Relaxed surfaces of Ta2Co3Ga (P63/mmc)

Miller indices refer to the conventional cell with roughly a = 4.8 Å, c = 7.7 Å. A slab's termination, or an adsorbate's site, needn't be the most stable one. Unless it was free, the lattice is the bulk crystal's, which may come from another functional.

A (10-12) slab (18 Co, 6 Ga and 12 Ta atoms), relaxed in RPBE:
36
Lattice="4.9264 0 0 0 11.5033 0 0 0 23.2201" pbc="T T F"
Ta 0 3.102 7.787
Co 1.228 0.174 8.061
Co 3.698 0.174 8.061
Co 0 5.478 8.421
Ga 0 7.785 8.379
Ga 2.463 2.171 8.518
Ta 2.463 9.202 8.573
Co 0 10.059 9.141
Ta 2.463 6.187 9.275
Co 1.206 3.866 9.71
Co 3.72 3.866 9.71
Ta 0 1.313 9.949
Ta 2.463 11.252 10.381
Co 1.246 8.432 10.602
Co 3.68 8.432 10.602
Ta 0 6.027 11.023
Co 2.463 2.201 11.112
Ga 2.463 4.596 11.61
Ga 0 10.348 11.61
Co 2.463 6.992 12.108
Ta 0 3.166 12.197
Co 1.246 0.761 12.618
Co 3.68 0.761 12.618
Ta 2.463 9.444 12.839
Ta 0 7.88 13.271
Co 1.206 5.327 13.51
Co 3.72 5.327 13.51
Ta 2.463 3.006 13.945
Co 0 10.637 14.08
Ta 2.463 11.495 14.647
Ga 2.463 7.022 14.702
Ga 0 1.407 14.841
Co 0 3.715 14.799
Co 1.228 9.018 15.159
Co 3.698 9.018 15.159
Ta 0 6.09 15.433

A (10-12) slab with N added as an adsorbate (36 Co, 12 Ga, 1 N and 24 Ta atoms), relaxed in RPBE with the first 42 atoms held:
73
Lattice="9.8528 0 0 0 11.5033 0 0 0 23.2201" pbc="T T F"
Ta 0 3.102 6.537
Ta 4.926 3.102 6.537
Co 1.228 0.174 6.811
Co 3.698 0.174 6.811
Co 6.155 0.174 6.811
Co 8.624 0.174 6.811
Ga 0 7.785 7.129
Ga 4.926 7.785 7.129
Co 0 5.478 7.171
Co 4.926 5.478 7.171
Ga 2.463 2.171 7.268
Ga 7.39 2.171 7.268
Ta 2.463 9.202 7.323
Ta 7.39 9.202 7.323
Co 0 10.059 7.891
Co 4.926 10.059 7.891
Ta 2.463 6.187 8.025
Ta 7.39 6.187 8.025
Co 1.206 3.866 8.46
Co 3.72 3.866 8.46
Co 6.132 3.866 8.46
Co 8.647 3.866 8.46
Ta 0 1.313 8.699
Ta 4.926 1.313 8.699
Ta 2.463 11.252 9.131
Ta 7.39 11.252 9.131
Co 1.246 8.432 9.352
Co 3.68 8.432 9.352
Co 6.173 8.432 9.352
Co 8.606 8.432 9.352
Ta 0 6.027 9.773
Ta 4.926 6.027 9.773
Co 2.463 2.201 9.862
Co 7.39 2.201 9.862
Ga 2.463 4.596 10.36
Ga 7.39 4.596 10.36
Ga 0 10.348 10.36
Ga 4.926 10.348 10.36
Ta 0 3.166 10.947
Ta 4.926 3.166 10.947
Co 2.463 6.992 10.858
Co 7.39 6.992 10.858
Co 3.681 0.736 11.384
Co 6.171 0.736 11.384
Co 1.244 0.77 11.375
Co 8.608 0.77 11.376
Ta 2.451 9.453 11.562
Ta 7.402 9.453 11.562
Ta 0 7.873 12.027
Ta 4.926 7.903 11.968
Co 1.205 5.32 12.26
Co 3.723 5.325 12.278
Co 6.13 5.326 12.278
Co 8.648 5.32 12.26
Ta 2.473 2.998 12.679
Ta 7.38 2.998 12.679
Co 4.926 10.548 12.82
Co 0 10.662 12.816
Ga 2.444 7.061 13.38
Ga 7.409 7.061 13.38
Ta 2.46 11.463 13.413
Ta 7.392 11.463 13.413
Co 0 3.707 13.541
Co 4.926 3.7 13.545
Ga 0 1.407 13.613
Ga 4.926 1.385 13.56
Co 1.239 9.062 13.89
Co 8.613 9.063 13.89
Co 3.729 8.961 14.118
Co 6.123 8.961 14.117
Ta 0 6.07 14.18
Ta 4.926 6.283 14.267
N 4.926 8.079 15.138

A (10-12) slab with N added as an adsorbate (36 Co, 12 Ga, 1 N and 24 Ta atoms), relaxed in RPBE with the first 42 atoms held:
73
Lattice="9.8528 0 0 0 11.5033 0 0 0 23.2201" pbc="T T F"
Ta 0 3.102 6.537
Ta 4.926 3.102 6.537
Co 1.228 0.174 6.811
Co 3.698 0.174 6.811
Co 6.155 0.174 6.811
Co 8.624 0.174 6.811
Ga 0 7.785 7.129
Ga 4.926 7.785 7.129
Co 0 5.478 7.171
Co 4.926 5.478 7.171
Ga 2.463 2.171 7.268
Ga 7.39 2.171 7.268
Ta 2.463 9.202 7.323
Ta 7.39 9.202 7.323
Co 0 10.059 7.891
Co 4.926 10.059 7.891
Ta 2.463 6.187 8.025
Ta 7.39 6.187 8.025
Co 1.206 3.866 8.46
Co 3.72 3.866 8.46
Co 6.132 3.866 8.46
Co 8.647 3.866 8.46
Ta 0 1.313 8.699
Ta 4.926 1.313 8.699
Ta 2.463 11.252 9.131
Ta 7.39 11.252 9.131
Co 1.246 8.432 9.352
Co 3.68 8.432 9.352
Co 6.173 8.432 9.352
Co 8.606 8.432 9.352
Ta 0 6.027 9.773
Ta 4.926 6.027 9.773
Co 2.463 2.201 9.862
Co 7.39 2.201 9.862
Ga 2.463 4.596 10.36
Ga 7.39 4.596 10.36
Ga 0 10.348 10.36
Ga 4.926 10.348 10.36
Ta 0 3.166 10.947
Ta 4.926 3.166 10.947
Co 2.463 6.992 10.858
Co 7.39 6.992 10.858
Co 1.172 0.776 11.295
Co 6.107 0.782 11.333
Co 8.538 0.717 11.364
Co 3.591 0.751 11.434
Ta 7.38 9.407 11.558
Ta 2.464 9.492 11.649
Ta 0.018 7.855 12.027
Ta 4.921 7.871 12.003
Co 8.656 5.224 12.324
Co 1.212 5.329 12.253
Co 6.15 5.349 12.256
Co 3.735 5.378 12.256
Ta 2.507 3.014 12.686
Ta 7.368 2.985 12.683
Co 0.001 10.647 12.816
Co 4.856 10.627 12.814
Ta 7.238 11.384 13.407
Co 4.947 3.707 13.501
Ga 2.485 7.038 13.47
Ga 7.437 7.018 13.457
Ta 2.177 0.214 13.566
Ga 4.896 1.4 13.559
Co 0.188 3.623 13.626
Ga 9.436 1.347 13.708
Co 5.993 8.898 13.909
Co 1.115 8.953 13.928
Co 8.504 9.114 13.891
Co 3.523 9.161 13.915
N 1.476 2.026 14.166
Ta 0.036 6.042 14.194
Ta 4.963 6.069 14.184
